Relaxed structures from a DFT study of a Si dangling bond (backed by three N) near the interface of Si3N4 on the polar faces of Al0.25Ga0.75N

They can include metastable forms and reference structures, such as a clean host or a free molecule. Learned potentials proposed many of the starting structures, and made any amorphous part.

A reaction's end (Al20Ga55H22N146OSi50, net moment 1 μB), relaxed in r2SCAN:
294
Lattice="11.4786 0 0 -0.4415 11.4701 0 -0.3003 -0.2072 23.7841" pbc="T T T"
H 7.334 10.283 0.022
N 10.225 1.185 0.479
N 0.054 6.634 0.557
N 9.232 4.398 0.725
N 7.012 1.973 0.812
N 3.863 2.711 0.834
N 6.147 4.989 0.765
N 2.144 8.894 0.839
N 10.581 9.675 0.829
N 4.317 11.077 0.774
N 1.658 0.413 0.941
N 0.789 3.525 0.852
N 3.129 5.798 0.941
N 8.323 7.356 0.945
N 5.264 8.045 0.935
N 7.492 10.409 1.011
Ga 8.762 2.484 1.252
Al 9.269 10.962 1.325
Ga 6.559 0.265 1.412
Ga 3.38 0.893 1.437
Al 0.431 1.677 1.356
Ga 5.714 3.177 1.416
Ga 10.994 4.869 1.43
Al 4.805 6.254 1.421
Ga 1.82 7.044 1.373
Ga 10.155 7.854 1.35
Al 0.86 10.185 1.415
Ga 2.615 4.092 1.464
Ga 7.869 5.553 1.468
Ga 3.922 9.325 1.494
Ga 7.004 8.622 1.557
N 9.245 10.933 3.239
N 0.377 1.751 3.272
N 8.811 2.507 3.262
N 10.99 4.841 3.334
N 10.12 7.838 3.304
N 0.877 10.072 3.324
N 6.543 0.195 3.367
N 3.507 0.951 3.384
N 5.679 3.314 3.37
N 2.598 4.05 3.409
N 7.846 5.537 3.386
N 4.847 6.317 3.363
N 1.755 7.107 3.37
N 3.911 9.316 3.421
N 6.967 8.607 3.463
Ga 1.702 0.441 3.921
Ga 10.117 1.237 3.947
Ga 7.014 2.002 3.93
Al 3.065 5.824 3.921
Ga 10.563 9.646 3.935
Ga 3.921 2.748 3.994
Ga 0.828 3.511 3.973
Ga 9.223 4.277 3.962
Al 6.103 5.05 3.979
Ga -0.011 6.607 4
Ga 8.348 7.336 3.986
Al 5.23 8.068 4.008
Al 2.153 8.852 3.995
Ga 7.469 10.429 3.973
Ga 4.361 11.138 4.032
N 3.009 5.84 5.848
N 1.704 0.457 5.893
N 10.109 1.224 5.899
N 6.998 1.952 5.903
N 3.905 2.746 5.935
N 0.788 3.54 5.926
N 9.264 4.294 5.91
N 6.116 5.038 5.864
N -0.02 6.556 5.948
N 8.346 7.355 5.92
N 5.199 8.124 5.891
N 2.173 8.848 5.896
N 10.546 9.649 5.884
N 7.432 10.453 5.925
N 4.378 11.126 5.984
Al 6.555 0.21 6.532
Ga 8.77 2.493 6.515
Ga 5.679 3.254 6.535
Ga 2.581 4.049 6.526
Al 10.994 4.797 6.525
Ga 7.883 5.552 6.5
Ga 4.782 6.315 6.518
Al 1.732 7.092 6.492
Ga 10.123 7.871 6.534
Ga 6.984 8.64 6.503
Al 3.902 9.362 6.52
Ga 0.841 10.142 6.548
Ga 9.22 10.913 6.544
Ga 3.463 0.96 6.564
Ga 0.395 1.735 6.561
N 6.538 0.215 8.436
N 10.996 4.787 8.421
N 7.829 5.55 8.435
N 1.729 7.093 8.381
N 6.946 8.624 8.447
N 3.923 9.328 8.41
N 3.425 1.001 8.527
N 0.42 1.7 8.531
N 8.76 2.498 8.457
N 5.633 3.281 8.494
N 2.615 4.005 8.487
N 4.828 6.312 8.476
N 10.108 7.91 8.473
N 0.848 10.191 8.52
N 9.214 10.913 8.495
Ga 9.202 4.308 9.027
Al 6.107 5.03 9.049
Ga -0.038 6.601 9.023
Ga 8.315 7.358 9.01
Al 5.221 8.088 9.024
Ga 10.091 1.234 9.111
Ga 6.982 1.997 9.093
Al 3.9 2.756 9.107
Ga 0.846 3.515 9.136
Ga 3.022 5.812 9.092
Ga 2.154 8.856 9.107
Ga 7.428 10.408 9.082
Ga 4.31 11.134 9.063
Al 1.72 0.453 9.167
Ga 10.56 9.692 9.186
N 6.121 5.001 10.943
N -0.028 6.641 10.944
N 8.335 7.38 10.918
N 5.201 8.085 10.909
N 3.898 2.768 11.008
N 9.189 4.311 10.95
N 2.955 5.842 11.04
N 7.423 10.414 11.045
N 4.256 11.051 11.004
N 1.681 0.458 11.087
N 10.066 1.296 11.056
N 7.035 1.984 11.065
N 0.815 3.497 11.137
N 2.169 8.806 11.072
N 10.551 9.755 11.203
Ga 10.96 4.866 11.522
Ga 6.973 8.597 11.549
Ga 6.456 0.172 11.587
Al 8.783 2.577 11.578
Ga 5.664 3.232 11.633
Ga 7.854 5.618 11.574
Ga 4.775 6.271 11.551
Ga 10.088 7.902 11.593
Al 3.917 9.268 11.591
Ga 3.467 0.969 11.714
Al 0.349 1.708 11.655
Al 1.655 7.072 11.668
Ga 2.599 4.061 11.794
Ga 9.125 11.026 11.754
Ga 0.933 10.124 11.854
H 0.232 1.51 13.235
H 3.683 1.128 13.288
N 6.084 0.04 13.42
N 8.941 2.943 13.384
N 10.777 5.204 13.447
N 4.991 6.113 13.45
N 6.955 8.281 13.434
N 8.056 5.764 13.491
N 1.358 7.165 13.537
N 9.963 7.822 13.485
N 4.035 8.704 13.535
N 5.569 3.157 13.74
N 2.942 4.287 13.674
N 9.015 0.003 13.8
N 1.55 9.857 13.788
H 6.542 3.415 13.948
H -0.027 4.545 13.868
Si 9.135 4.565 13.929
H 4.238 9.638 13.929
Si 8.366 7.412 13.988
Si 5.463 7.627 14.023
Si -0.248 6.847 14.108
Si 4.545 4.668 14.227
H 0.448 2.666 14.293
Si 2.347 8.367 14.283
H 9.316 10.978 14.354
Si 5.612 1.37 14.457
Si 6.948 11.197 14.474
Si 8.84 1.724 14.568
N 0.547 3.403 15.005
Si 2.164 3.92 15.14
Si 0.882 10.624 15.091
N 7.263 1.393 15.154
N 1.53 0.821 15.391
N 10.652 10.675 15.503
N 9.189 4.319 15.599
N 3.372 2.782 15.747
N 5.651 7.664 15.738
N 8.421 7.849 15.694
N 4.65 0.502 15.766
N 10.093 1.845 15.778
N 6.558 10.174 15.757
N -0.443 6.78 15.862
Si 10.611 3.468 16.021
N 4.706 4.87 15.965
N 2.757 8.073 15.959
Si -0.098 0.819 16.142
Si 3.019 1.217 16.162
H 9.027 5.113 16.203
N 1.929 5.274 16.271
Si 7.002 8.592 16.268
Si 9.735 7.559 16.749
Si 4.312 7.972 16.685
N 1.235 10.007 16.721
Si 5.243 10.872 16.744
Si 4.556 3.381 16.881
H 6.431 2.087 16.953
Si 0.462 5.776 17.001
Si 3.427 5.42 17.066
Si -0.412 10.183 17.116
N 4.198 9.602 17.335
Si 2.466 9.178 17.433
N 11.07 4.224 17.462
N 5.705 2.373 17.617
H 6.69 5.896 17.69
N 2.579 1.407 17.806
N 10.224 8.917 17.763
N -0.14 0.296 17.852
N 9.256 6.412 17.94
N 3.953 6.793 17.913
N 6.838 0.09 17.987
N 7.085 8.769 17.989
N 3.528 4.064 18.102
H 2.002 0.683 18.208
H 8.863 2.107 18.394
N 0.447 6.816 18.411
Si 7.817 5.816 18.624
Si 7.388 10.378 18.71
Si 2.711 2.78 18.83
Si 10.114 3.858 18.906
Si 5.933 1.209 18.998
N 9.698 2.182 18.972
N 8.424 4.337 19.212
Si 10.439 6.487 19.208
N 2.036 8.874 19.172
Si 10.402 0.669 19.285
N 8.982 10.689 19.338
Si 6.43 8.216 19.51
Si 10.066 9.299 19.469
Si 4.03 6.525 19.652
N 4.926 -0.093 19.756
N 1.326 3.074 19.847
Si 1.407 7.342 19.775
N 10.903 4.989 19.936
N 3.883 2.307 19.972
N 5.834 4.633 20.036
N 4.803 8.126 20.02
N 2.36 5.946 20.063
N 7.359 6.829 20.128
N 9.76 7.773 20.131
N 6.677 9.794 20.162
N 6.547 2.17 20.31
Si 7.277 3.742 20.339
N 2.127 0.348 20.355
N -0.067 9.89 20.431
Si 1.688 10.092 20.433
Si 1.093 4.707 20.47
H 6.64 6.183 20.528
Si 3.769 0.747 20.636
Si 5.061 3.275 20.622
Si 4.749 9.816 20.635
Si 1.138 1.632 20.919
N 11.009 0.947 21.007
H -0.438 10.69 20.965
N 0.591 7.433 21.432
Si 8.682 7.399 21.394
H 0.055 8.3 21.441
N 3.103 9.9 21.532
H 5.069 6.365 21.639
Si 7.249 10.13 21.776
H 7.595 0.93 21.892
N 8.396 0.291 22
N 7.466 4.122 22.093
N 0.763 4.867 22.192
N 9.523 6.04 22.246
N 8.184 8.772 22.204
N 5.516 10.18 22.23
N 4.072 0.938 22.316
N 4.595 3.601 22.259
Si 9.832 1.251 22.396
N 1.705 2.327 22.4
N 10.172 3.03 22.402
O 5.611 6.238 22.443
Si -0.184 6.266 22.529
Si 9.02 4.365 22.742
Si 5.88 4.646 22.792
Si 4.035 10.83 22.81
Si 3.463 2.418 22.894
Si 0.414 3.372 22.914
H 1.918 8.674 23.601
H 10.23 9.448 23.59
H 7.939 7.283 23.72
H 5.023 7.84 23.698

A reaction's end (Al20Ga55H22N146OSi50, net moment 1 μB), relaxed in r2SCAN:
294
Lattice="11.4786 0 0 -0.4415 11.4701 0 -0.3003 -0.2072 23.7841" pbc="T T T"
H 7.29 10.281 0.014
N 10.204 1.2 0.475
N 0.049 6.63 0.535
N 9.183 4.406 0.675
N 6.997 1.973 0.783
N 3.841 2.716 0.827
N 0.763 3.523 0.836
N 6.104 4.997 0.786
N 2.128 8.898 0.836
N 10.567 9.679 0.815
N 4.31 11.078 0.766
N 1.641 0.416 0.936
N 3.11 5.803 0.939
N 8.309 7.364 0.928
N 5.239 8.047 0.948
N 7.475 10.411 0.998
Ga 8.747 2.494 1.241
Ga 10.142 7.857 1.327
Al 9.253 10.965 1.309
Ga 6.545 0.267 1.414
Ga 3.365 0.894 1.425
Al 0.411 1.678 1.351
Ga 5.693 3.173 1.41
Ga 10.959 4.87 1.397
Ga 1.801 7.048 1.37
Al 0.843 10.188 1.406
Ga 2.59 4.096 1.456
Ga 7.845 5.566 1.456
Al 4.774 6.264 1.451
Ga 6.987 8.623 1.547
Ga 3.905 9.333 1.494
N 9.231 10.936 3.228
N 0.363 1.754 3.267
N 8.794 2.513 3.25
N 10.969 4.843 3.308
N 10.107 7.84 3.288
N 0.864 10.075 3.317
N 6.532 0.201 3.364
N 3.495 0.953 3.375
N 5.666 3.313 3.363
N 2.581 4.053 3.403
N 7.83 5.542 3.376
N 4.827 6.319 3.376
N 1.741 7.11 3.367
N 3.898 9.321 3.421
N 6.954 8.609 3.456
Ga 1.689 0.443 3.914
Ga 10.102 1.239 3.938
Ga 7.002 2.006 3.93
Al 3.046 5.826 3.925
Ga 10.55 9.647 3.925
Ga 3.905 2.749 3.988
Ga 0.809 3.516 3.963
Ga 9.208 4.282 3.952
Al 6.09 5.05 3.977
Ga -0.028 6.608 3.987
Ga 8.337 7.34 3.977
Al 5.218 8.074 4.009
Al 2.139 8.855 3.992
Ga 7.459 10.431 3.966
Ga 4.347 11.142 4.029
N 2.999 5.842 5.85
N 1.696 0.459 5.888
N 10.1 1.226 5.891
N 6.99 1.955 5.901
N 3.896 2.748 5.93
N 0.777 3.542 5.918
N 9.255 4.297 5.902
N 6.108 5.04 5.861
N -0.029 6.557 5.939
N 8.338 7.358 5.913
N 5.191 8.127 5.89
N 2.164 8.851 5.895
N 10.538 9.65 5.877
N 7.424 10.454 5.919
N 4.37 11.129 5.982
Al 6.548 0.211 6.53
Ga 8.763 2.496 6.511
Ga 5.67 3.256 6.533
Ga 2.571 4.05 6.523
Al 10.985 4.8 6.521
Ga 7.875 5.555 6.496
Ga 4.775 6.318 6.516
Al 1.722 7.094 6.49
Ga 10.116 7.872 6.529
Ga 6.977 8.642 6.5
Al 3.894 9.364 6.52
Ga 0.833 10.144 6.546
Ga 9.213 10.914 6.539
Ga 3.454 0.962 6.562
Ga 0.387 1.736 6.555
N 6.536 0.215 8.434
N 10.993 4.79 8.416
N 7.826 5.553 8.432
N 1.726 7.096 8.38
N 6.943 8.625 8.445
N 3.921 9.329 8.41
N 3.421 1.002 8.525
N 0.418 1.7 8.527
N 8.757 2.501 8.453
N 5.63 3.284 8.491
N 2.611 4.006 8.484
N 4.826 6.315 8.476
N 10.107 7.911 8.471
N 0.847 10.192 8.52
N 9.212 10.914 8.491
Ga 9.199 4.312 9.025
Al 6.105 5.033 9.049
Ga -0.038 6.603 9.025
Ga 8.313 7.36 9.011
Al 5.22 8.091 9.028
Ga 10.088 1.235 9.107
Ga 6.979 1.998 9.09
Al 3.897 2.757 9.104
Ga 0.842 3.516 9.132
Ga 3.02 5.815 9.091
Ga 2.153 8.857 9.112
Ga 7.427 10.407 9.08
Ga 4.307 11.133 9.062
Al 1.718 0.454 9.169
Ga 10.559 9.693 9.186
N 9.191 4.315 10.948
N 6.124 5.004 10.943
N -0.019 6.643 10.947
N 8.339 7.385 10.919
N 5.205 8.089 10.915
N 3.899 2.768 11.005
N 2.962 5.843 11.039
N 7.427 10.412 11.042
N 4.258 11.05 11.003
N 1.685 0.455 11.095
N 10.067 1.296 11.051
N 7.035 1.984 11.061
N 0.815 3.496 11.132
N 2.177 8.807 11.081
N 10.556 9.757 11.205
Ga 10.964 4.868 11.522
Ga 6.461 0.17 11.581
Al 8.783 2.58 11.572
Ga 5.666 3.234 11.632
Ga 7.857 5.623 11.575
Ga 4.78 6.275 11.559
Ga 10.095 7.903 11.594
Ga 6.977 8.598 11.56
Al 3.924 9.27 11.608
Ga 3.474 0.971 11.71
Al 0.349 1.708 11.654
Al 1.666 7.072 11.677
Ga 2.6 4.06 11.786
Ga 9.127 11.026 11.751
Ga 0.941 10.118 11.867
H 0.224 1.512 13.232
H 3.726 1.133 13.29
N 6.083 0.015 13.41
N 8.939 2.947 13.377
N 10.785 5.204 13.448
N 6.968 8.285 13.448
N 8.067 5.775 13.49
N 5 6.115 13.459
N 9.985 7.822 13.486
N 1.386 7.153 13.551
N 4.051 8.695 13.561
N 5.564 3.153 13.73
N 2.939 4.287 13.663
N 9.014 -0.001 13.795
N 1.571 9.832 13.816
H 6.536 3.403 13.949
H -0.024 4.539 13.867
Si 9.138 4.568 13.924
Si 8.387 7.42 13.995
H 4.251 9.631 13.954
Si -0.225 6.845 14.11
Si 5.48 7.622 14.05
Si 4.541 4.667 14.22
H 0.439 2.657 14.288
Si 2.377 8.342 14.32
H 9.311 10.974 14.349
Si 5.59 1.349 14.437
Si 6.945 11.192 14.47
Si 8.829 1.724 14.556
N 0.541 3.392 15.002
N 7.25 1.391 15.132
Si 2.162 3.906 15.126
Si 0.892 10.608 15.106
N 1.522 0.81 15.375
N 10.665 10.654 15.528
N 9.183 4.318 15.592
N 3.36 2.743 15.705
N 8.457 7.872 15.697
N 4.648 0.467 15.761
N 10.084 1.835 15.762
N 5.683 7.657 15.766
N 6.57 10.182 15.767
N -0.407 6.791 15.862
Si 10.599 3.457 16.013
N 4.686 4.851 15.955
N 2.802 8.037 16.013
Si -0.104 0.814 16.129
Si 3.018 1.182 16.143
H 9.023 5.112 16.198
N 1.932 5.252 16.264
Si 7.032 8.604 16.279
Si 9.785 7.593 16.743
N 1.28 10.024 16.747
Si 4.524 3.353 16.838
Si 4.365 7.918 16.767
Si 5.257 10.866 16.762
H 6.411 2.075 16.902
Si 0.47 5.748 16.992
Si 3.424 5.398 17.084
Si -0.371 10.206 17.148
Si 2.503 9.163 17.446
N 4.238 9.579 17.381
N 11.041 4.213 17.456
N 5.69 2.373 17.566
H 6.746 6.084 17.709
N 2.605 1.348 17.797
N 10.294 8.922 17.788
N -0.141 0.328 17.855
N 9.341 6.444 17.93
N 6.862 0.135 18.003
N 4.03 6.706 17.99
N 7.123 8.805 17.986
N 3.479 3.993 18.057
H 2.046 0.608 18.195
N 0.539 6.751 18.425
H 8.736 2.099 18.469
Si 7.873 5.996 18.648
Si 7.4 10.398 18.713
Si 2.644 2.734 18.799
Si 10.009 3.88 18.874
Si 5.925 1.277 18.98
N 9.616 2.199 18.972
N 8.309 4.42 19.152
Si 10.505 6.504 19.208
N 2.085 8.838 19.183
Si 10.374 0.698 19.276
N 8.999 10.688 19.352
Si 6.536 8.19 19.535
Si 10.116 9.305 19.494
N 4.971 -0.032 19.783
N 1.228 3.001 19.792
Si 4.275 6.323 19.751
Si 1.523 7.278 19.77
N 10.844 4.968 19.918
N 3.745 2.345 20.034
N 5.454 4.898 19.988
N 2.398 5.78 19.974
N 4.927 8.019 20.047
N 7.479 6.891 20.113
N 6.371 2.458 20.212
N 9.892 7.777 20.163
N 6.672 9.811 20.155
Si 7.107 4.006 20.276
N 2.143 0.318 20.366
Si 1.013 4.615 20.434
Si 1.725 10.066 20.435
N -0.023 9.887 20.458
Si 3.772 0.761 20.649
Si 4.884 3.389 20.604
Si 4.804 9.777 20.631
Si 1.125 1.593 20.909
N 10.988 0.935 21.001
H -0.386 10.7 20.973
H 3.765 6.283 21.273
Si 8.699 7.401 21.331
N 0.7 7.375 21.416
H 0.181 8.255 21.402
N 3.155 9.891 21.513
H 5.989 6.616 21.649
Si 7.276 10.132 21.761
N 8.372 0.315 22.012
N 7.383 4.246 22.017
N 0.749 4.829 22.157
N 9.538 6.042 22.219
N 8.228 8.788 22.165
N 5.547 10.178 22.239
N 4.086 0.953 22.326
N 4.543 3.677 22.273
H 7.569 0.857 22.353
Si 9.816 1.263 22.377
N 1.682 2.311 22.384
N 10.129 3.036 22.381
Si -0.17 6.246 22.502
O 5.739 6.329 22.538
Si 8.975 4.396 22.682
Si 5.842 4.713 22.827
Si 4.062 10.835 22.8
Si 3.442 2.43 22.888
Si 0.382 3.351 22.898
H 1.91 8.672 23.599
H 10.207 9.45 23.575
H 7.922 7.277 23.7
H 4.991 7.822 23.711

A reaction's end (Al20Ga55H22N146OSi50, net moment 1 μB), relaxed in r2SCAN:
294
Lattice="11.4786 0 0 -0.4415 11.4701 0 -0.3003 -0.2072 23.7841" pbc="T T T"
H 7.286 10.302 0.017
N 10.202 1.203 0.472
N 0.048 6.633 0.534
N 9.18 4.408 0.675
N 6.993 1.98 0.779
N 3.833 2.711 0.834
N 0.759 3.527 0.833
N 6.09 5.033 0.769
N 10.568 9.683 0.819
N 4.307 11.074 0.773
N 1.639 0.417 0.943
N 3.101 5.811 0.928
N 8.313 7.372 0.918
N 2.127 8.901 0.859
N 5.264 8.043 0.963
N 7.476 10.423 1.001
Ga 8.744 2.499 1.237
Al 0.41 1.682 1.349
Ga 10.145 7.859 1.327
Al 9.254 10.971 1.309
Ga 6.541 0.275 1.417
Ga 3.364 0.889 1.437
Ga 5.69 3.188 1.391
Ga 10.955 4.873 1.394
Ga 7.84 5.575 1.439
Ga 1.784 7.052 1.393
Al 0.84 10.193 1.421
Ga 2.583 4.097 1.455
Al 4.771 6.273 1.468
Ga 6.998 8.633 1.548
Ga 3.914 9.326 1.503
N 8.793 2.515 3.247
N 9.231 10.939 3.228
N 0.361 1.757 3.266
N 10.967 4.847 3.307
N 10.108 7.843 3.288
N 0.862 10.078 3.328
N 6.53 0.205 3.366
N 3.493 0.954 3.382
N 5.664 3.318 3.353
N 2.579 4.061 3.4
N 7.827 5.547 3.365
N 4.819 6.321 3.384
N 1.74 7.11 3.377
N 3.898 9.322 3.429
N 6.956 8.614 3.458
Ga 1.686 0.448 3.92
Ga 10.1 1.243 3.937
Ga 7 2.012 3.926
Ga 9.203 4.286 3.947
Al 3.043 5.826 3.941
Ga 10.547 9.65 3.929
Ga 3.905 2.754 3.985
Ga 0.807 3.519 3.962
Al 6.09 5.052 3.973
Ga -0.033 6.608 3.992
Ga 8.337 7.342 3.976
Al 5.219 8.078 4.012
Al 2.139 8.859 4
Ga 7.459 10.435 3.968
Ga 4.347 11.145 4.034
N 1.695 0.461 5.891
N 10.099 1.228 5.89
N 6.989 1.957 5.898
N 3.896 2.751 5.927
N 0.777 3.544 5.917
N 9.255 4.3 5.897
N 6.109 5.041 5.858
N 2.998 5.843 5.858
N -0.029 6.558 5.941
N 8.339 7.359 5.912
N 5.193 8.128 5.892
N 2.164 8.852 5.899
N 10.537 9.652 5.88
N 7.424 10.457 5.92
N 4.371 11.13 5.985
Al 6.549 0.214 6.53
Ga 8.763 2.499 6.509
Ga 5.671 3.258 6.532
Ga 2.57 4.049 6.526
Al 10.984 4.801 6.52
Ga 7.876 5.556 6.495
Ga 4.777 6.319 6.518
Al 1.721 7.096 6.495
Ga 10.114 7.874 6.532
Ga 6.979 8.643 6.501
Al 3.895 9.366 6.522
Ga 0.832 10.146 6.549
Ga 9.212 10.917 6.541
Ga 3.455 0.965 6.562
Ga 0.386 1.739 6.557
N 6.537 0.216 8.433
N 10.993 4.79 8.416
N 7.827 5.553 8.43
N 1.726 7.096 8.383
N 6.945 8.626 8.445
N 3.922 9.329 8.411
N 3.422 1.002 8.525
N 0.418 1.701 8.527
N 8.758 2.502 8.451
N 5.631 3.284 8.49
N 2.611 4.006 8.485
N 4.828 6.315 8.476
N 10.107 7.911 8.472
N 0.847 10.193 8.521
N 9.213 10.915 8.491
Ga 9.2 4.312 9.026
Al 6.107 5.032 9.049
Ga -0.039 6.603 9.026
Ga 8.315 7.36 9.011
Al 5.222 8.091 9.027
Ga 10.088 1.236 9.108
Ga 6.981 1.998 9.09
Al 3.899 2.757 9.103
Ga 0.842 3.517 9.133
Ga 3.022 5.815 9.09
Ga 2.154 8.858 9.112
Ga 7.428 10.408 9.081
Ga 4.309 11.134 9.063
Al 1.719 0.454 9.169
Ga 10.56 9.694 9.188
N 9.193 4.313 10.948
N 6.127 5.002 10.942
N -0.018 6.642 10.947
N 8.342 7.382 10.919
N 5.209 8.088 10.913
N 3.902 2.766 11.002
N 2.964 5.842 11.036
N 7.43 10.412 11.042
N 4.261 11.05 11.003
N 1.687 0.455 11.094
N 10.068 1.296 11.052
N 7.038 1.982 11.06
N 0.817 3.495 11.132
N 2.179 8.807 11.079
N 10.558 9.756 11.206
Ga 10.965 4.867 11.524
Ga 6.464 0.168 11.584
Al 8.785 2.58 11.575
Ga 5.669 3.231 11.63
Ga 7.859 5.621 11.578
Ga 4.782 6.274 11.555
Ga 10.097 7.902 11.596
Ga 6.981 8.597 11.559
Al 3.927 9.269 11.606
Ga 3.476 0.97 11.71
Al 0.35 1.707 11.654
Al 1.669 7.071 11.674
Ga 2.602 4.059 11.783
Ga 9.13 11.026 11.754
Ga 0.943 10.117 11.867
H 0.225 1.509 13.231
H 3.726 1.128 13.288
N 6.089 0.01 13.414
N 8.94 2.946 13.381
N 10.788 5.202 13.448
N 6.974 8.285 13.445
N 8.07 5.773 13.493
N 5.003 6.113 13.452
N 1.39 7.152 13.545
N 9.988 7.82 13.488
N 4.054 8.695 13.554
N 5.571 3.147 13.724
N 2.947 4.281 13.657
N 9.018 -0.002 13.797
N 1.571 9.832 13.812
H 6.543 3.397 13.942
H -0.021 4.537 13.868
Si 9.142 4.567 13.929
H 4.256 9.63 13.949
Si 8.39 7.418 13.999
Si 5.484 7.622 14.042
Si -0.22 6.843 14.108
Si 4.55 4.661 14.211
H 0.44 2.655 14.289
Si 2.379 8.343 14.314
Si 5.597 1.345 14.439
H 9.316 10.974 14.35
Si 6.952 11.187 14.476
Si 8.833 1.723 14.56
N 0.546 3.391 15
N 7.254 1.388 15.137
Si 2.168 3.901 15.12
Si 0.89 10.606 15.103
N 1.522 0.808 15.372
N 10.664 10.652 15.524
N 9.193 4.32 15.597
N 3.365 2.739 15.703
N 8.46 7.863 15.703
N 4.653 0.465 15.762
N 10.088 1.837 15.764
N 5.685 7.657 15.754
N 6.581 10.18 15.779
N 4.702 4.841 15.943
N -0.395 6.79 15.858
Si 10.608 3.458 16.02
N 2.803 8.043 16.004
Si -0.105 0.811 16.13
Si 3.02 1.179 16.138
H 9.034 5.113 16.204
N 1.944 5.252 16.253
Si 7.032 8.594 16.286
Si 9.796 7.586 16.741
N 1.276 10.021 16.742
Si 4.537 3.346 16.831
Si 4.368 7.924 16.751
Si 5.262 10.865 16.769
H 6.422 2.063 16.913
Si 0.486 5.751 16.993
Si 3.438 5.394 17.063
Si -0.375 10.2 17.145
Si 2.504 9.166 17.439
N 4.238 9.579 17.376
N 11.062 4.21 17.461
N 5.697 2.368 17.57
H 6.785 6.048 17.694
N 2.597 1.348 17.789
N 10.286 8.921 17.785
N -0.147 0.319 17.855
N 9.376 6.435 17.93
N 6.851 0.125 18.023
N 4.052 6.702 17.959
N 7.093 8.779 17.997
N 3.498 3.998 18.052
H 2.03 0.615 18.187
N 0.568 6.76 18.418
H 8.747 2.131 18.487
Si 7.908 5.992 18.643
Si 7.376 10.369 18.726
Si 2.665 2.733 18.788
Si 10.051 3.886 18.898
Si 5.915 1.28 18.998
N 9.635 2.205 18.977
N 8.342 4.427 19.183
Si 10.542 6.51 19.212
N 2.097 8.844 19.176
Si 10.362 0.687 19.273
N 8.98 10.677 19.357
Si 10.105 9.296 19.49
Si 6.505 8.138 19.555
Si 4.261 6.299 19.701
N 4.972 -0.058 19.804
N 1.281 3.021 19.811
Si 1.577 7.261 19.753
N 10.916 4.979 19.923
N 3.792 2.316 19.992
N 5.414 4.925 20.055
N 2.519 5.837 20.053
N 7.491 6.87 20.095
N 4.893 7.961 20.076
N 6.382 2.482 20.218
N 9.895 7.771 20.166
N 6.647 9.767 20.165
Si 7.115 4.034 20.294
N 2.144 0.314 20.364
Si 1.114 4.653 20.445
N -0.031 9.887 20.444
Si 1.714 10.059 20.424
Si 3.772 0.753 20.645
Si 4.883 3.382 20.617
Si 4.793 9.745 20.64
Si 1.126 1.595 20.903
N 10.988 0.934 20.993
H -0.39 10.701 20.961
Si 8.688 7.378 21.319
N 0.708 7.373 21.406
H 0.17 8.239 21.369
N 3.132 9.845 21.53
Si 7.264 10.101 21.766
N 8.37 0.29 22.013
N 7.374 4.283 22.025
H 3.213 7.76 22.097
N 0.782 4.835 22.172
N 9.547 6.031 22.212
N 8.213 8.756 22.172
N 5.532 10.155 22.249
N 4.066 0.929 22.328
N 4.509 3.639 22.279
H 7.569 0.832 22.36
Si 9.813 1.258 22.371
N 1.671 2.295 22.39
N 10.127 3.036 22.376
O 3.72 6.989 22.398
Si -0.166 6.244 22.491
Si 8.973 4.398 22.682
Si 5.782 4.766 22.78
Si 4.052 10.818 22.808
Si 3.423 2.403 22.897
Si 0.38 3.354 22.892
H 3.113 6.4 22.889
H 1.885 8.691 23.622
H 10.219 9.455 23.579
H 7.945 7.319 23.691
H 4.92 7.81 23.72
